Relaxed surfaces of VN4Sr2Ti (P4/nmm)

Miller indices refer to the conventional cell with roughly a = 3.9 Å, c = 15.3 Å. A slab's termination, or an adsorbate's site, needn't be the most stable one. Unless it was free, the lattice is the bulk crystal's, which may come from another functional.

A (001) slab (16 N, 8 Sr, 4 Ti and 4 V atoms, net moment 0.1 μB), relaxed in r2SCAN with the first 10 atoms held:
32
Lattice="3.8675 0 0 0 7.6902 0 0 0 28.0919" pbc="T T F"
Ti 0.967 0.878 10.964
Ti 0.967 4.723 10.964
N 0.967 0.878 12.796
N 0.967 4.723 12.796
Sr 2.901 2.8 12.884
Sr 2.901 6.645 12.884
Sr 0.967 0.879 15.432
Sr 0.967 4.725 15.432
N 2.901 2.787 15.498
N 2.901 6.632 15.498
Sr 0.967 0.878 7.657
Sr 0.967 4.723 7.657
N 2.901 2.8 7.803
N 2.901 6.645 7.803
Ti 2.901 2.8 9.62
Ti 2.901 6.645 9.62
N 2.901 0.878 10.312
N 0.967 2.8 10.283
N 2.901 4.723 10.312
N 0.967 6.645 10.283
V 2.901 2.785 17.242
V 2.901 6.63 17.242
N 2.901 0.83 17.948
N 0.967 2.651 17.878
N 2.901 4.675 17.945
N 0.967 6.497 17.879
V 0.967 0.699 18.573
V 0.967 4.544 18.573
N 0.967 0.694 20.302
N 0.967 4.54 20.302
Sr 2.901 2.581 20.395
Sr 2.901 6.425 20.395
